Relaxed surfaces of Cu2MgSnTe4 (I-4)

Miller indices refer to the conventional cell with roughly a = 6.2 Å, c = 12.4 Å. A slab's termination, or an adsorbate's site, needn't be the most stable one. Unless it was free, the lattice is the bulk crystal's, which may come from another functional.

A (112) slab (6 Cu, 3 Mg, 3 Sn and 12 Te atoms), relaxed in r2SCAN+rVV10 with the first 8 atoms held:
24
Lattice="7.5701 0 0 0 8.7345 0 0 0 22.464" pbc="T T F"
Te 5.15 4.239 10.746
Te 1.325 6.687 10.727
Te 1.176 2.047 10.937
Te 4.993 0.129 10.969
Cu 2.531 0 11.737
Cu 6.316 2.184 11.737
Sn 2.531 4.367 11.737
Mg 6.316 6.551 11.737
Te 3.878 2.347 7.08
Te 0.068 8.619 7.232
Te 3.676 6.448 7.257
Te 7.457 4.544 7.522
Sn 4.999 0.015 8.1
Mg 1.281 2.244 8.122
Cu 5.007 4.424 8.155
Cu 1.275 6.542 8.162
Mg 3.935 1.724 13.546
Te 2.511 8.258 14.292
Te 6.497 2.039 14.38
Te 2.662 4.05 14.529
Cu 0.161 4.2 14.521
Te 6.392 6.296 14.504
Cu 3.912 6.223 14.565
Sn 0.084 8.564 15.828

A (101) slab (6 Cu, 3 Mg, 3 Sn and 12 Te atoms), relaxed in r2SCAN+rVV10 with the first 11 atoms held:
24
Lattice="6.1762 0 0 -3.0881 6.9116 0 0 0 30.3833" pbc="T T F"
Te 1.55 6.161 12.172
Cu 3.088 4.152 12.685
Te 1.732 2.062 13.361
Cu 3.088 0.006 14.067
Te -1.55 4.949 14.599
Sn 0 2.772 15.448
Te 4.445 0.677 16.134
Mg 3.088 5.538 16.83
Te 1.55 3.401 17.698
Cu 3.088 1.393 18.211
Te -1.356 6.214 18.887
Te 1.237 4.735 7.501
Cu 3.005 6.209 8.264
Cu 2.691 3.309 8.914
Te 1.641 0.865 9.01
Sn 0.034 5.544 9.903
Te 4.468 3.449 10.633
Mg 0.047 1.353 11.28
Cu 0.078 4.207 19.657
Te 4.696 2.18 20.053
Sn 3.086 6.88 21.016
Te 1.308 4.909 21.769
Mg 2.666 2.547 21.854
Te 1.331 0.679 23.258

A (110) slab (6 Cu, 3 Mg, 3 Sn and 12 Te atoms), relaxed in r2SCAN+rVV10 with the first 8 atoms held:
24
Lattice="7.5701 0 0 -2.5312 7.1344 0 0 0 25.5034" pbc="T T F"
Te 3.726 2.558 11.527
Cu 3.785 0 11.664
Mg -1.266 3.567 11.664
Te -1.176 6.335 11.8
Te 2.577 6.367 13.719
Cu 0 0 13.847
Sn 2.519 3.567 13.847
Te -0.1 2.576 13.976
Te 3.717 2.966 7.061
Te -1.368 6.201 7.227
Mg 3.469 0.463 7.911
Cu 5.883 3.785 7.955
Cu 2.676 3.465 9.314
Te 0.124 2.829 9.37
Sn 7.522 0.029 9.499
Te 2.428 6.065 9.648
Te -1.294 6.202 15.886
Cu -1.241 3.65 16.016
Mg 1.349 7.103 16.129
Te 3.899 2.788 16.157
Cu 2.188 3.994 17.591
Sn 0.04 0.225 18.173
Te -0.053 3.022 18.191
Te 2.484 6.304 18.526

A (102) slab (10 Cu, 5 Mg, 5 Sn and 20 Te atoms), relaxed in r2SCAN+rVV10 with the first 8 atoms held:
40
Lattice="6.1762 0 0 0 17.4791 0 0 0 23.325" pbc="T T F"
Te 1.538 0.151 11.53
Cu 3.088 2.187 11.647
Te 1.732 4.361 11.628
Cu 3.088 6.557 11.647
Mg 3.088 10.927 11.647
Te 1.356 13.092 11.636
Sn 3.088 15.297 11.647
Te 1.55 8.625 11.795
Te 1.547 4.401 6.973
Sn 3.236 2.079 7.067
Te 1.182 0.101 7.203
Te 1.575 8.672 7.216
Te 1.456 12.931 7.155
Mg 2.543 15.292 7.81
Cu 2.619 6.464 7.854
Cu 2.606 10.85 7.914
Mg 0.123 4.269 9.316
Cu 0.16 13.14 9.315
Sn 6.151 8.737 9.446
Te 4.65 11.127 9.353
Te 4.836 15.274 9.418
Cu 6.168 0.03 9.481
Te 4.5 6.459 9.504
Te 4.605 2.066 9.609
Te 4.68 6.762 13.694
Te 4.492 2.037 13.781
Sn 6.098 4.333 13.779
Te 4.782 10.9 13.815
Cu 6.175 13.029 13.812
Cu 0.102 8.818 13.898
Te 4.681 15.141 13.989
Mg 0.231 17.42 14.048
Cu 2.601 2.255 15.399
Mg 2.533 6.689 15.408
Cu 2.609 15.283 15.437
Te 1.364 13.193 15.955
Te 1.877 0.027 16.219
Te 1.358 4.311 16.153
Te 1.267 8.954 16.168
Sn 3.202 11.061 16.236

A (213) slab (10 Cu, 5 Mg, 5 Sn and 20 Te atoms), relaxed in r2SCAN+rVV10 with the first 14 atoms held:
40
Lattice="7.5701 0 0 2.5195 13.5787 0 0 0 25.4529" pbc="T T F"
Sn 5.051 7.491 10.835
Te 7.512 12.03 11.276
Mg 8.836 9.597 11.409
Te 1.176 0.311 11.749
Cu 5.051 11.704 11.983
Te 5.15 2.476 12.14
Cu 6.316 0.233 12.556
Te 1.325 4.844 12.765
Sn 2.531 2.34 13.13
Te 4.993 6.879 13.57
Mg 6.316 4.446 13.704
Te 8.747 8.739 14.044
Cu 2.531 6.553 14.277
Te 5.15 10.903 14.435
Te 6.341 11.072 6.878
Te 2.673 12.88 7.51
Te 3.952 1.729 8.133
Cu 4.284 11.144 8.318
Cu 7.053 9.307 8.369
Sn 7.67 12.847 8.566
Mg 1.369 1.256 9.081
Te 7.519 3.606 9.102
Te 3.784 5.594 9.266
Cu 5.079 3.414 9.729
Te 7.71 7.545 9.911
Cu 1.476 5.227 10.232
Te 3.846 10.014 10.493
Cu 6.321 8.603 14.972
Te 8.894 13.285 15.071
Sn 2.528 10.768 15.465
Mg 6.274 12.977 15.718
Te 2.504 1.804 15.944
Cu 7.581 1.683 15.985
Te 6.31 3.773 16.396
Cu 3.842 3.848 16.534
Te 2.496 5.904 16.777
Te 6.605 8.236 17.489
Mg 3.925 8.103 17.571
Te 2.674 10.456 18.136
Sn 7.571 5.667 18.249

A (114) slab (10 Cu, 5 Mg, 5 Sn and 20 Te atoms), relaxed in r2SCAN+rVV10 with the first 16 atoms held:
40
Lattice="8.7345 0 0 4.3672 10.7016 0 0 0 25.7927" pbc="T T F"
Te 10.782 6.336 10.914
Mg 2.184 3.569 11.006
Cu 6.551 3.569 11.006
Te 6.687 6.126 11.063
Te 4.496 9.937 12.207
Sn 4.367 7.137 12.268
Cu 8.734 7.137 12.268
Te 8.606 9.714 12.365
Te 6.414 2.772 13.437
Cu 2.184 0.004 13.53
Mg 6.551 0.004 13.53
Te 2.32 2.562 13.586
Te 8.863 6.372 14.73
Cu 4.367 3.573 14.791
Sn 8.734 3.573 14.791
Te 4.239 6.149 14.888
Te 4.335 6.35 6.957
Te 8.876 6.232 7.429
Sn 7.442 3.866 7.703
Cu 4.87 4.257 8.077
Te 11.159 9.611 8.34
Te 6.473 10.043 8.282
Mg 6.464 7.275 8.436
Cu 11.125 7.027 8.47
Sn 8.839 10.445 9.649
Cu 4.361 10.567 9.704
Te 8.619 2.466 9.904
Te 4.491 2.592 9.867
Te 6.737 9.865 15.957
Te 11.064 9.676 16.096
Cu 10.887 7.028 16.189
Mg 6.604 7.084 16.213
Cu 0.13 0.143 16.526
Te 4.717 2.865 17.26
Te 8.913 2.529 17.38
Mg 2.385 4.282 17.456
Cu 6.882 3.995 17.84
Sn 8.881 10.637 17.798
Te 10.23 6.59 18.648
Te 7.421 6.218 18.763

A (211) slab (8 Cu, 4 Mg, 4 Sn and 16 Te atoms), relaxed in r2SCAN+rVV10 with the first 12 atoms held:
32
Lattice="7.5701 0 0 0.0117 11.5585 0 0 0 24.9367" pbc="T T F"
Cu 6.316 5.781 10.53
Te 3.886 6.572 10.705
Cu 5.051 1.653 11.204
Te 2.589 2.315 11.613
Mg 3.797 9.083 11.877
Te 1.218 9.966 12.385
Sn 2.531 4.955 12.551
Te 7.482 5.921 12.807
Cu 1.266 0.828 13.225
Te 6.405 1.619 13.401
Cu 0.012 8.258 13.899
Te 5.12 8.92 14.308
Te 2.506 4.173 7.38
Sn 4.521 2.298 7.844
Te 1.223 11.463 7.841
Cu 3.598 11.526 8.457
Te 7.471 7.204 8.71
Cu 2.105 6.074 8.984
Mg 1.22 2.417 9.112
Te 6.289 3.373 9.732
Sn 0.168 9.735 9.777
Te 5.142 10.803 10.231
Mg 6.325 4.118 14.65
Te 3.673 5.105 15.121
Sn 5.078 0.034 15.181
Cu 3.221 7.646 15.319
Te 2.516 1.013 15.499
Cu 1.988 3.435 15.998
Te 0.973 7.941 16.33
Mg 0.947 10.575 16.464
Te 7.401 3.462 17.185
Te 6.525 0.749 17.569

A (123) slab (10 Cu, 5 Mg, 5 Sn and 20 Te atoms), relaxed in r2SCAN+rVV10 with the first 15 atoms held:
40
Lattice="7.5701 0 0 -2.5195 13.5787 0 0 0 25.6557" pbc="T T F"
Te -0.088 6.473 10.95
Cu 2.531 1.874 11.176
Te 3.737 4.115 11.612
Cu 3.797 13.346 11.749
Te 0.07 1.952 11.95
Sn 0.012 11.239 12.323
Te 3.886 0.109 12.485
Mg 3.797 9.132 12.897
Te 4.963 11.624 13.245
Cu 0.012 7.025 13.47
Te 1.218 9.266 13.906
Cu 3.797 4.918 14.044
Te 5.12 7.103 14.245
Sn 0.012 2.811 14.617
Te 1.366 5.26 14.779
Sn 5 1.025 7.144
Te 2.629 5.476 7.303
Te 6.232 3.546 7.74
Cu 1.175 3.548 7.791
Te 2.486 1.544 8.603
Mg -1.359 12.839 9.029
Te 3.544 12.806 9.219
Cu 2.488 10.572 9.497
Te -0.012 10.502 9.567
Sn 2.514 6.046 9.944
Cu -1.292 8.414 10.023
Te 3.811 8.566 10.156
Mg 6.294 3.939 10.45
Mg 3.665 0.395 15.285
Te 4.888 3.025 15.387
Cu 5.046 12.248 15.783
Te 1.115 0.949 16.336
Cu 1.301 10.276 16.302
Sn 5.04 8.283 16.818
Te 2.681 12.347 16.805
Cu 5.489 4.626 17.099
Mg 0.901 6.528 17.152
Te -1.108 10.638 17.177
Te 2.489 8.602 17.896
Te 6.153 6.391 18.611

A (123) slab (10 Cu, 5 Mg, 5 Sn and 20 Te atoms), relaxed in r2SCAN+rVV10 with the first 15 atoms held:
40
Lattice="7.5701 0 0 -2.5195 13.5787 0 0 0 25.6557" pbc="T T F"
Te -0.088 6.473 10.95
Cu 2.531 1.874 11.176
Te 3.737 4.115 11.612
Cu 3.797 13.346 11.749
Te 0.07 1.952 11.95
Sn 0.012 11.239 12.323
Te 3.886 0.109 12.485
Mg 3.797 9.132 12.897
Te 4.963 11.624 13.245
Cu 0.012 7.025 13.47
Te 1.218 9.266 13.906
Cu 3.797 4.918 14.044
Te 5.12 7.103 14.245
Sn 0.012 2.811 14.617
Te 1.366 5.26 14.779
Sn 5.009 1.019 7.155
Te 2.677 5.477 7.31
Te 6.265 3.53 7.745
Cu 1.203 3.561 7.784
Te 2.5 1.545 8.604
Mg -1.351 12.845 9.032
Te 3.552 12.799 9.222
Cu 2.491 10.567 9.488
Te -0.007 10.504 9.56
Sn 2.519 6.051 9.95
Cu -1.285 8.415 10.014
Te 3.817 8.567 10.158
Mg 6.294 3.942 10.455
Mg 3.633 0.427 15.278
Te 4.888 3.033 15.388
Cu 5.049 12.241 15.779
Te 1.103 0.953 16.343
Cu 1.291 10.222 16.314
Te 2.665 12.327 16.709
Sn 5.046 8.278 16.823
Cu 5.496 4.626 17.105
Mg 0.907 6.527 17.154
Te -1.1 10.627 17.176
Te 2.504 8.587 17.913
Te 6.165 6.388 18.616

A (103) slab (6 Cu, 3 Mg, 3 Sn and 12 Te atoms), relaxed in r2SCAN+rVV10 with the first 10 atoms held:
24
Lattice="6.1762 0 0 -3.0881 11.1383 0 0 0 24.2634" pbc="T T F"
Sn 0 8.57 10.246
Te -1.55 10.88 10.589
Cu 3.088 1.716 11.103
Te 1.732 3.851 11.51
Cu 3.088 6.001 11.96
Te 1.55 8 12.511
Mg 3.088 10.286 12.818
Te 4.445 1.273 13.231
Sn 0 3.433 13.675
Te -1.55 5.743 14.017
Te 2.247 4.118 7.518
Te 1.369 8.63 7.836
Cu 2.549 6.447 8.347
Te 4.112 2.351 8.8
Cu 2.952 10.001 9.053
Mg 0.037 4.14 9.274
Te -1.632 6.353 9.88
Cu 0.096 7.72 14.668
Cu 2.545 0.863 14.881
Te -1.617 9.694 15.081
Mg 2.614 5.226 15.783
Te 1.342 2.792 16.025
Sn 1.694 9.711 16.04
Te 1.135 7.131 17

A (121) slab (8 Cu, 4 Mg, 4 Sn and 16 Te atoms), relaxed in r2SCAN+rVV10 with the first 12 atoms held:
32
Lattice="7.5701 0 0 -0.0117 11.5585 0 0 0 24.6837" pbc="T T F"
Te 5.139 7.472 10.291
Sn 2.519 6.603 10.785
Te 3.684 11.419 11.03
Cu 1.254 10.731 11.458
Te 2.461 4.06 11.962
Cu 0 3.3 12.132
Te 1.313 8.414 12.551
Mg 6.305 7.428 12.806
Te 0.1 0.866 12.987
Sn 5.039 11.556 13.48
Te 6.215 4.814 13.726
Cu 3.785 4.125 14.154
Te 3.785 10.738 7.119
Te 2.763 1.772 7.529
Sn 7.355 1.494 7.705
Te 1.379 6.513 8.262
Mg 1.832 9.261 8.376
Cu 6.75 5.819 9.31
Cu 4.834 9.888 9.32
Te 7.329 10.702 9.332
Te 6.467 3.373 9.806
Mg 3.844 2.469 10.064
Te 4.881 9.006 14.61
Cu 2.253 8.186 14.94
Te 3.643 1.748 15.147
Mg 1.09 0.469 15.628
Cu 7.129 9.135 15.571
Te 2.829 5.837 15.814
Sn 0.237 4.976 16.08
Cu 5.678 1.967 16.445
Te 1.491 9.647 16.902
Te 0.23 2.521 17.438
